Relaxed structures from a DFT study of HF adsorbed on Ge(111), with one H on each top Ge atom

They can include metastable forms and reference structures, such as a clean host or a free molecule. Learned potentials proposed many of the starting structures, and made any amorphous part.

A slab (FGe54H19), relaxed in r2SCAN+rVV10 with the first 27 atoms held:
74
Lattice="11.9997 0 0 -5.9999 10.3921 0 0 0 27" pbc="T T F"
H 0 0 5
H 4 0 5
H 8 0 5
H -2 3.464 5
H 2 3.464 5
H 6 3.464 5
H -4 6.928 5
H 0 6.928 5
H 4 6.928 5
Ge 0 0 6.541
Ge 4 0 6.541
Ge 8 0 6.541
Ge -2 3.464 6.541
Ge 2 3.464 6.541
Ge 6 3.464 6.541
Ge -4 6.928 6.541
Ge 0 6.928 6.541
Ge 4 6.928 6.541
Ge 0 2.309 7.358
Ge 4 2.309 7.358
Ge 8 2.309 7.358
Ge -2 5.773 7.358
Ge 2 5.773 7.358
Ge 6 5.773 7.358
Ge -4 9.237 7.358
Ge 0 9.237 7.358
Ge 4 9.237 7.358
Ge 0.002 2.308 9.793
Ge 4.002 2.305 9.793
Ge 8.002 2.307 9.794
Ge -1.997 5.772 9.794
Ge 2.001 5.774 9.796
Ge 6.004 5.771 9.794
Ge -3.995 9.237 9.793
Ge 0.004 9.235 9.796
Ge 4 9.236 9.796
Ge 2.003 1.153 10.613
Ge 6.004 1.152 10.611
Ge 10.004 1.153 10.61
Ge 0.003 4.616 10.61
Ge 4.003 4.614 10.604
Ge 8.005 4.616 10.611
Ge -1.996 8.08 10.611
Ge 2.003 8.081 10.625
Ge 6.005 8.082 10.604
Ge 10.001 1.152 13.048
Ge 0.003 4.618 13.048
Ge 4.005 4.598 13.043
Ge 6.02 8.088 13.043
Ge 6.006 1.149 13.05
Ge 2.006 1.151 13.053
Ge 8.007 4.614 13.051
Ge -1.992 8.08 13.05
Ge 1.991 8.088 13.073
Ge 0.003 0.001 13.834
Ge 8.006 0.007 13.85
Ge -1.992 3.459 13.833
Ge 2.001 3.46 13.834
Ge 6.01 3.457 13.833
Ge -3.989 6.923 13.833
Ge -0.003 6.919 13.85
Ge 4.015 6.919 13.788
Ge -1.993 10.387 13.837
H 4.077 6.883 15.347
H 8.009 0.026 15.386
H -1.989 3.458 15.374
H 2.01 3.465 15.375
H 6.005 3.46 15.375
H -3.994 6.925 15.375
H -0.018 6.906 15.386
H -1.99 10.386 15.377
H 6.004 10.382 15.375
H 2.877 7.575 16.267
F 2.181 7.977 16.74

A slab (FGe54H19), relaxed in r2SCAN+rVV10 with the first 27 atoms held:
74
Lattice="11.9997 0 0 -5.9999 10.3921 0 0 0 27" pbc="T T F"
H 0 0 5
H 4 0 5
H 8 0 5
H -2 3.464 5
H 2 3.464 5
H 6 3.464 5
H -4 6.928 5
H 0 6.928 5
H 4 6.928 5
Ge 0 0 6.541
Ge 4 0 6.541
Ge 8 0 6.541
Ge -2 3.464 6.541
Ge 2 3.464 6.541
Ge 6 3.464 6.541
Ge -4 6.928 6.541
Ge 0 6.928 6.541
Ge 4 6.928 6.541
Ge 0 2.309 7.358
Ge 4 2.309 7.358
Ge 8 2.309 7.358
Ge -2 5.773 7.358
Ge 2 5.773 7.358
Ge 6 5.773 7.358
Ge -4 9.237 7.358
Ge 0 9.237 7.358
Ge 4 9.237 7.358
Ge 0.003 2.31 9.796
Ge 4.002 2.308 9.794
Ge 8.001 2.307 9.793
Ge -1.996 5.772 9.796
Ge 2 5.771 9.796
Ge 5.999 5.773 9.793
Ge -3.998 9.236 9.794
Ge 0.002 9.236 9.794
Ge 4.002 9.232 9.793
Ge 10.004 1.149 10.603
Ge 2.004 1.152 10.61
Ge 6.003 1.152 10.611
Ge 0.003 4.616 10.625
Ge 4.002 4.616 10.612
Ge 8.001 4.618 10.603
Ge -1.997 8.081 10.61
Ge 2.003 8.079 10.611
Ge 6.004 8.081 10.613
Ge 10.006 1.134 13.041
Ge 2.008 1.155 13.048
Ge 7.99 4.625 13.041
Ge -1.991 8.08 13.047
Ge 6.004 1.151 13.05
Ge 0.02 4.624 13.073
Ge 4.002 4.616 13.051
Ge 2.004 8.077 13.05
Ge 6.003 8.079 13.053
Ge 6.002 3.459 13.833
Ge 9.996 3.454 13.784
Ge -3.99 6.929 13.833
Ge 4.005 6.924 13.837
Ge -5.987 10.388 13.833
Ge -1.995 10.387 13.833
Ge 2.004 10.385 13.833
Ge 2.016 3.454 13.851
Ge 0.006 6.936 13.85
H 9.926 3.41 15.343
H 0.007 0.001 15.375
H 2.034 3.442 15.388
H 6.013 3.462 15.374
H -3.987 6.918 15.374
H 4.007 6.922 15.378
H 0.008 6.955 15.386
H -1.992 10.386 15.374
H 2.014 10.388 15.374
H -0.889 4.112 16.236
F -0.197 4.524 16.706
